Relaxed structures: Ia-3 Mg3P2(110) on F-43m ZnSe(110)

2 cells of Mg3P2(110) on 9 of ZnSe(110), with [001] along [1-1-4]; the film is strained by +0.1% and +0.1% in the plane and +0.1% along its normal. The learned potential PET-MAD placed the film on the substrate, for up to three pairs of terminations. DFT then relaxed up to 6 Å on each side of the interface, with the rest of the substrate held and the rest of the film rigid, and the same atoms of each slab alone.

The interface (120 Mg, 80 P, 90 Se and 90 Zn atoms), relaxed in r2SCAN+rVV10:
380
Lattice="3.9914 11.2894 0 -15.9657 5.6447 0 0 0 53.76" pbc="T T F"
Se -11.977 4.356 7.127
Se -7.986 4.356 7.127
Se -3.995 4.356 7.127
Se -0.003 4.356 7.127
Se -11.978 10.001 7.127
Se -7.986 10.001 7.127
Se -3.995 10.001 7.127
Se -0.003 10.001 7.127
Se -11.977 15.646 7.127
Zn -5.992 3.236 7.759
Zn -2 3.236 7.759
Zn -13.975 8.88 7.759
Zn -9.983 8.88 7.759
Zn -5.992 8.88 7.759
Zn -2 8.88 7.759
Zn 1.991 8.88 7.759
Zn -9.983 14.525 7.759
Zn -5.992 14.525 7.759
Zn -11.974 5.633 9.195
Zn -7.982 5.633 9.195
Zn -3.991 5.633 9.195
Zn 0.001 5.633 9.195
Zn -11.974 11.277 9.195
Zn -7.982 11.277 9.195
Zn -3.991 11.277 9.195
Zn 0.001 11.277 9.195
Zn -11.974 16.922 9.195
Se -1.996 1.408 9.297
Se -13.971 7.052 9.297
Se -9.979 7.052 9.297
Se -5.988 7.052 9.297
Se -1.996 7.052 9.297
Se 1.995 7.052 9.297
Se -9.979 12.697 9.297
Se -5.988 12.697 9.297
Se -1.996 12.697 9.297
Zn -5.986 2.833 11.295
Zn -1.994 2.833 11.295
Se -11.974 4.252 11.252
Se -7.982 4.252 11.252
Se -3.991 4.252 11.252
Se 0.001 4.252 11.252
Zn -13.969 8.478 11.295
Zn -9.977 8.478 11.295
Zn -5.986 8.478 11.295
Zn -1.994 8.478 11.295
Zn 1.997 8.478 11.295
Se -11.974 9.897 11.252
Se -7.982 9.897 11.252
Se -3.991 9.897 11.252
Se 0.001 9.897 11.252
Zn -9.977 14.122 11.295
Zn -5.986 14.122 11.295
Se -11.974 15.541 11.252
Zn 0 0 13.265
Se -1.996 1.411 13.265
Zn -11.974 5.645 13.265
Zn -7.983 5.645 13.265
Zn -3.991 5.645 13.265
Zn 0 5.645 13.265
Se -13.97 7.056 13.265
Se -9.979 7.056 13.265
Se -5.987 7.056 13.265
Se -1.996 7.056 13.265
Se 1.996 7.056 13.265
Zn -11.974 11.289 13.265
Zn -7.983 11.289 13.265
Zn -3.991 11.289 13.265
Zn 0 11.289 13.265
Se -9.979 12.701 13.265
Se -5.987 12.701 13.265
Se -1.996 12.701 13.265
Zn -5.987 2.822 15.26
Zn -1.996 2.822 15.26
Se -11.974 4.234 15.26
Se -7.983 4.233 15.26
Se -3.991 4.234 15.26
Se 0 4.233 15.26
Zn -13.97 8.467 15.26
Zn -9.979 8.467 15.26
Zn -5.987 8.467 15.26
Zn -1.996 8.467 15.26
Zn 1.996 8.467 15.26
Se -11.974 9.878 15.26
Se -7.983 9.878 15.26
Se -3.991 9.878 15.26
Se 0 9.878 15.26
Zn -9.979 14.112 15.26
Zn -5.987 14.112 15.26
Se -11.974 15.523 15.26
Zn 0 0 17.256
Se -1.996 1.411 17.256
Zn -11.974 5.645 17.256
Zn -7.983 5.645 17.256
Zn -3.991 5.645 17.256
Zn 0 5.645 17.256
Se -13.97 7.056 17.256
Se -9.979 7.056 17.256
Se -5.987 7.056 17.256
Se -1.996 7.056 17.256
Se 1.996 7.056 17.256
Zn -11.974 11.289 17.256
Zn -7.983 11.289 17.256
Zn -3.991 11.289 17.256
Zn 0 11.289 17.256
Se -9.979 12.701 17.256
Se -5.987 12.701 17.256
Se -1.996 12.701 17.256
Zn -5.987 2.822 19.252
Zn -1.996 2.822 19.252
Se -11.974 4.234 19.252
Se -7.983 4.233 19.252
Se -3.991 4.234 19.252
Se 0 4.233 19.252
Zn -13.97 8.467 19.252
Zn -9.979 8.467 19.252
Zn -5.987 8.467 19.252
Zn -1.996 8.467 19.252
Zn 1.996 8.467 19.252
Se -11.974 9.878 19.252
Se -7.983 9.878 19.252
Se -3.991 9.878 19.252
Se 0 9.878 19.252
Zn -9.979 14.112 19.252
Zn -5.987 14.112 19.252
Se -11.974 15.523 19.252
Se -1.92 1.455 21.21
Zn -4.011 5.608 21.233
Zn -15.861 5.718 21.212
Se -6.062 6.941 21.211
Se -1.982 7.01 21.19
Se 2.066 7.11 21.242
Zn -8.015 11.253 21.248
Zn -4.049 11.304 21.224
Zn 0.048 11.338 21.225
Se -2.019 12.647 21.191
Se -9.96 12.7 21.244
Se -6.048 12.665 21.23
Zn -8.07 5.548 21.276
Zn -11.994 5.617 21.299
Zn 0.086 5.685 21.262
Se -10.01 7.048 21.276
Se -13.904 7.174 21.343
Zn -11.952 11.296 21.258
Zn -1.962 8.666 22.989
Se -4.156 9.713 23.042
Zn -1.691 3.064 23.059
Se -4.026 3.954 23.117
Zn 2.148 8.657 23.124
Se -8.083 3.906 23.19
Zn -6.152 8.352 23.185
Se -8.079 9.819 23.223
Se 0.119 9.963 23.207
Zn -9.933 14.112 23.214
Se -11.782 15.649 23.224
Zn -10.123 8.486 23.271
Se -7.938 15.468 23.324
Zn -6.07 2.508 23.352
Se 0.179 4.565 23.443
Zn -13.84 8.619 23.39
Se -11.932 10.146 23.41
Zn -6.138 13.833 23.362
Zn -4.132 5.872 24.407
Zn -8.204 5.667 24.709
Se -1.512 1.624 24.916
Se -2.33 7.246 24.927
Se -2.1 11.938 24.907
Se -6.199 6.791 25.145
Zn -15.466 5.782 25.225
Se -10.028 7.046 25.241
Zn 0.379 11.623 25.156
Zn -0.112 6.386 25.318
Se 1.981 7.733 25.334
Zn -8.284 10.982 25.345
Se -6.003 12.214 25.305
Zn -4.194 10.434 25.359
Zn -12.191 11.726 25.42
Se -9.945 12.842 25.384
Zn -11.813 5.41 25.477
Se -13.538 7.367 25.453
Mg -11.457 8.5 27.039
P -4.583 9.012 27.233
P -11.153 4.055 27.322
P -8.627 9.594 27.286
Mg -5.159 13.769 27.256
Mg 2.228 9.658 27.385
Mg -1.793 11.723 27.448
Mg -9.604 14.669 27.356
P -11.455 16.303 27.413
Mg -0.857 1.54 27.483
Mg 1.079 4.729 27.466
Mg -3.063 6.965 27.51
Mg -6.851 7.731 27.526
P 0.758 11.94 27.548
P -12.452 10.831 27.603
Mg -6.415 10.756 27.598
P -6.712 2.827 27.683
P -0.565 6.524 27.66
Mg -4.225 2.991 27.774
Mg -10.032 11.528 27.811
Mg -14.21 6.515 29.146
P 0.338 3.087 29.198
Mg -10.339 5.538 29.158
P -3.801 4.942 29.328
Mg -0.435 8.335 29.344
P -11.769 7.583 29.434
Mg -12.421 12.795 29.436
Mg -6.346 4.524 29.467
Mg -4.223 9.871 29.499
P -5.631 12.135 29.479
Mg -7.415 13.885 29.503
Mg -1.241 5.093 29.588
P -7.924 6.452 29.571
Mg -9.362 8.585 29.639
P -9.899 13.292 29.555
P -1.853 10.521 29.721
P 1.941 9.043 29.823
Mg -13.169 9.601 29.84
Mg -3.212 12.813 29.844
Mg 0.525 11.22 29.915
P -10.974 4.228 31.434
P -1.069 6.947 31.441
Mg -0.255 2.214 31.502
Mg -4.132 3.269 31.46
Mg -3.597 6.39 31.516
Mg -6.364 10.81 31.513
Mg -10.195 11.676 31.517
P -14.669 5.798 31.629
P -12.757 11.383 31.609
Mg -9.542 14.866 31.579
P -6.679 3.074 31.691
Mg -8.548 4.824 31.745
Mg -12.137 6.472 31.747
Mg -7.076 7.644 31.71
P -4.784 8.64 31.659
Mg 2.983 10.414 31.718
P -2.612 1.262 31.848
Mg 1.362 7.541 31.813
Mg -2.228 9.213 31.847
P -8.672 9.708 31.819
Mg -1.166 5.626 33.541
Mg -13.364 9.856 33.486
Mg -3.386 12.679 33.486
Mg -7.153 14.093 33.541
P -3.648 4.775 33.558
P -9.636 13.242 33.558
Mg -9.536 8.171 33.708
Mg 0.443 10.993 33.708
P 0.158 3.428 33.76
Mg -6.115 4.327 33.814
P -7.823 6.251 33.761
P 2.156 9.074 33.761
P -5.829 11.895 33.76
Mg -12.102 12.794 33.814
Mg -2.283 2.642 34.036
Mg -14.484 6.875 33.979
P -12.001 7.723 33.961
Mg -4.505 9.698 33.979
P -2.023 10.546 33.961
Mg -8.27 11.109 34.036
P -7.009 2.788 35.677
Mg -3.475 6.03 35.741
Mg -7.079 7.717 35.74
Mg 2.9 10.539 35.74
P -12.996 11.255 35.677
Mg -9.462 14.497 35.741
Mg -8.599 4.872 35.788
Mg 1.38 7.694 35.788
P -2.93 1.047 35.879
P -10.912 3.867 35.876
P -0.933 6.689 35.876
P -8.917 9.514 35.879
Mg 0.631 4.581 36.012
Mg -12.082 6.102 35.963
Mg -2.104 8.924 35.963
Mg -11.474 9.272 36.018
Mg -1.496 12.094 36.018
Mg -5.356 13.048 36.012
P -14.628 5.479 36.077
P -4.65 8.301 36.077
Mg -2.424 2.697 37.72
Mg -8.411 11.164 37.72
Mg -6.245 3.961 37.775
P -7.643 6.181 37.794
P 2.336 9.004 37.794
Mg -12.232 12.428 37.775
Mg -14.355 7.239 37.94
Mg -4.377 10.061 37.94
P -3.832 4.84 37.995
P -11.816 7.659 37.994
Mg -9.276 8.084 38.05
P -1.837 10.481 37.994
Mg 0.703 10.906 38.05
P -9.819 13.307 37.995
P -0.022 3.496 38.195
Mg -1.418 5.717 38.213
P -6.009 11.963 38.195
Mg -7.405 14.184 38.213
Mg -5.243 6.982 38.27
Mg -11.23 15.449 38.27
P -3.019 1.377 39.912
P -9.006 9.844 39.912
Mg -8.299 5.097 39.975
Mg -12.159 6.05 39.972
Mg 1.68 7.919 39.975
Mg -2.181 8.872 39.972
Mg -11.555 9.22 40.024
Mg -1.576 12.042 40.024
P -6.734 2.989 40.11
P -14.719 5.809 40.112
P -4.74 8.631 40.112
P -12.721 11.456 40.11
Mg -4.195 3.648 40.246
Mg 0.933 4.805 40.2
Mg -10.182 12.116 40.246
Mg -5.054 13.272 40.2
Mg -0.587 1.962 40.25
P -10.637 4.066 40.314
P -0.658 6.888 40.314
Mg -6.574 10.429 40.25
Mg -5.382 7.034 41.954
P -11.626 7.599 42.037
Mg -9.149 8.449 42.009
P -1.647 10.421 42.037
Mg 0.83 11.271 42.009
Mg -11.369 15.501 41.954
P 0.163 3.446 42.216
Mg -1.578 5.343 42.166
P -7.831 6.259 42.21
P 2.148 9.081 42.21
P -5.824 11.913 42.216
Mg -7.566 13.81 42.166
Mg -14.099 7.156 42.251
Mg -4.121 9.979 42.251
Mg -6.489 4.077 42.433
P -4.034 4.908 42.406
Mg -12.476 12.544 42.433
P -10.021 13.375 42.406
Mg -10.261 5.437 42.492
Mg -0.282 8.259 42.492
P -15.002 5.612 44.12
P -5.023 8.435 44.12
Mg 0.919 4.896 44.217
Mg -11.422 8.941 44.177
Mg -1.443 11.764 44.177
Mg -5.068 13.363 44.217
P -2.909 1.133 44.314
Mg -0.577 2.066 44.252
P -8.896 9.601 44.314
Mg -6.564 10.533 44.252
P -0.957 6.655 44.39
P -6.944 15.123 44.39
Mg -4.079 3.37 44.516
Mg -7.39 7.421 44.483
Mg 2.588 10.244 44.483
Mg -10.066 11.837 44.516
P -6.65 2.774 44.618
Mg -3.54 6.43 44.556
P -12.637 11.241 44.618
Mg -9.527 14.897 44.556
Mg -10.289 5.664 45.938
Mg -0.311 8.487 45.938
Mg -14.07 6.919 45.988
Mg -4.092 9.741 45.988
Mg -6.278 4.817 46.231
Mg -12.265 13.284 46.231
P 0.416 3.311 46.297
Mg -1.499 4.831 46.263
P -5.572 11.778 46.297
Mg -7.487 13.298 46.263
P -11.765 7.715 46.446
P -1.786 10.537 46.446
P -3.868 4.889 46.516
Mg -9.354 8.452 46.532
Mg -13.211 9.727 46.523
Mg 0.625 11.274 46.532
Mg -3.233 12.549 46.523
P -9.855 13.356 46.516
P -8.06 6.398 46.67
P 1.918 9.22 46.67

The strained slab of Ia-3 Mg3P2(110) alone (120 Mg and 80 P atoms), relaxed in r2SCAN+rVV10:
200
Lattice="3.9914 11.2894 0 -15.9657 5.6447 0 0 0 33.6" pbc="T T F"
P -15 5.685 7.017
P -5.021 8.507 7.018
P -10.948 3.89 7.211
P -0.97 6.713 7.211
Mg -11.36 8.866 7.307
P -8.903 9.39 7.282
Mg -1.382 11.688 7.307
P 1.076 12.212 7.282
Mg -0.614 1.904 7.427
P -6.534 2.618 7.446
Mg 0.986 5.316 7.412
Mg -6.601 10.372 7.427
P -12.521 11.086 7.445
Mg -5.001 13.783 7.412
Mg -3.398 6.767 7.551
Mg -9.385 15.234 7.551
Mg -7.156 7.496 7.666
Mg 2.822 10.318 7.666
Mg -4.071 3.051 7.766
Mg -10.058 11.518 7.766
Mg -10.417 5.46 9.049
Mg -0.438 8.282 9.049
P 0.378 3.426 9.165
Mg -14.228 6.76 9.158
Mg -4.249 9.582 9.159
P -5.609 11.893 9.165
Mg -6.393 4.377 9.341
Mg -12.38 12.844 9.34
P -3.882 4.918 9.377
Mg -1.326 5.319 9.361
P -11.801 7.607 9.422
P -1.823 10.429 9.422
P -9.869 13.386 9.377
Mg -7.313 13.786 9.361
P -8.024 6.265 9.634
P 1.955 9.087 9.634
Mg -9.395 8.498 9.671
Mg -13.134 9.783 9.669
Mg 0.584 11.321 9.671
Mg -3.156 12.606 9.669
P -11.005 4.174 11.339
P -1.026 6.996 11.339
Mg -0.288 2.303 11.371
Mg -4.162 3.244 11.392
Mg -6.275 10.77 11.371
Mg -10.149 11.711 11.392
P -6.721 2.971 11.536
P -14.708 5.823 11.533
Mg -3.555 6.411 11.474
P -4.729 8.645 11.533
P -12.708 11.438 11.536
Mg -9.542 14.878 11.474
Mg -7.022 7.61 11.622
Mg 2.956 10.432 11.622
P -2.63 1.252 11.729
Mg -8.587 4.749 11.689
Mg -12.155 6.431 11.679
Mg 1.392 7.572 11.689
Mg -2.176 9.253 11.679
P -8.617 9.719 11.729
P -3.639 4.766 13.446
Mg -1.156 5.617 13.429
Mg -13.355 9.847 13.373
Mg -3.376 12.67 13.373
P -9.626 13.233 13.446
Mg -7.144 14.084 13.429
P 0.168 3.419 13.648
P -7.813 6.242 13.649
Mg -9.526 8.162 13.596
P 2.165 9.064 13.649
Mg 0.452 10.984 13.596
P -5.82 11.886 13.648
Mg -6.106 4.318 13.702
Mg -12.093 12.785 13.702
P -11.992 7.714 13.849
P -2.013 10.536 13.849
Mg -2.274 2.633 13.924
Mg -14.475 6.866 13.867
Mg -4.496 9.688 13.867
Mg -8.261 11.1 13.924
P -6.999 2.779 15.565
Mg -3.466 6.021 15.629
Mg -7.069 7.708 15.628
Mg 2.909 10.53 15.628
P -12.986 11.246 15.565
Mg -9.453 14.488 15.629
Mg -8.589 4.862 15.676
Mg 1.389 7.685 15.676
P -2.92 1.038 15.767
P -10.903 3.858 15.764
P -0.924 6.68 15.764
P -8.908 9.505 15.767
Mg 0.64 4.572 15.899
Mg -12.073 6.093 15.851
Mg -2.094 8.915 15.851
Mg -11.465 9.263 15.905
Mg -1.486 12.085 15.905
Mg -5.347 13.039 15.899
P -14.619 5.47 15.965
P -4.64 8.292 15.965
Mg -2.415 2.688 17.608
Mg -8.402 11.155 17.608
Mg -6.235 3.952 17.663
P -7.633 6.172 17.681
P 2.345 8.994 17.681
Mg -12.222 12.419 17.663
Mg -14.346 7.229 17.828
Mg -4.367 10.052 17.828
P -3.823 4.831 17.883
P -11.806 7.65 17.882
Mg -9.266 8.075 17.938
P -1.828 10.472 17.882
Mg 0.712 10.897 17.938
P -9.81 13.298 17.883
P -0.013 3.487 18.083
Mg -1.408 5.708 18.101
P -6 11.954 18.083
Mg -7.395 14.175 18.101
Mg -5.233 6.973 18.157
Mg -11.22 15.44 18.157
P -3.01 1.368 19.8
P -8.997 9.835 19.8
Mg -8.289 5.088 19.863
Mg -12.15 6.041 19.86
Mg 1.689 7.91 19.863
Mg -2.171 8.863 19.86
Mg -11.545 9.211 19.912
Mg -1.567 12.033 19.912
P -6.724 2.98 19.998
P -14.709 5.8 20
P -4.731 8.622 20
P -12.712 11.447 19.998
Mg -0.578 1.953 20.138
Mg -4.186 3.639 20.134
Mg 0.943 4.795 20.087
Mg -6.565 10.42 20.138
Mg -10.173 12.106 20.134
Mg -5.045 13.262 20.087
P -10.628 4.057 20.202
P -0.649 6.879 20.202
Mg -5.372 7.025 21.841
Mg -11.359 15.492 21.841
P -11.616 7.59 21.925
Mg -9.139 8.44 21.897
P -1.638 10.412 21.925
Mg 0.839 11.262 21.897
P 0.173 3.436 22.104
Mg -1.569 5.334 22.054
P -7.821 6.25 22.098
Mg -14.09 7.147 22.139
P 2.157 9.072 22.098
Mg -4.111 9.969 22.139
P -5.814 11.904 22.104
Mg -7.556 13.801 22.054
Mg -6.48 4.067 22.321
P -4.025 4.899 22.294
Mg -12.467 12.534 22.321
P -10.012 13.366 22.294
Mg -10.251 5.428 22.379
Mg -0.273 8.25 22.379
P -14.992 5.603 24.008
P -5.014 8.426 24.008
Mg -0.568 2.057 24.14
Mg 0.929 4.887 24.104
Mg -11.412 8.932 24.065
Mg -6.555 10.524 24.14
Mg -1.434 11.755 24.065
Mg -5.059 13.354 24.104
P -2.899 1.124 24.202
P -8.886 9.591 24.202
P -0.948 6.646 24.278
P -6.935 15.113 24.278
Mg -4.07 3.361 24.404
Mg -3.53 6.42 24.444
Mg -7.381 7.412 24.37
Mg 2.597 10.234 24.37
Mg -10.057 11.828 24.404
Mg -9.517 14.887 24.444
P -6.641 2.765 24.506
P -12.628 11.232 24.506
Mg -10.28 5.655 25.826
Mg -0.301 8.478 25.826
Mg -14.061 6.91 25.876
Mg -4.083 9.732 25.876
Mg -6.268 4.808 26.119
Mg -12.255 13.275 26.119
P 0.425 3.302 26.185
Mg -1.49 4.821 26.151
P -5.562 11.769 26.185
Mg -7.477 13.289 26.151
P -11.756 7.706 26.334
P -1.777 10.528 26.334
P -3.859 4.88 26.404
Mg -9.344 8.443 26.42
Mg -13.202 9.717 26.411
Mg 0.634 11.265 26.42
Mg -3.223 12.54 26.411
P -9.846 13.347 26.404
P -8.051 6.389 26.558
P 1.928 9.211 26.558
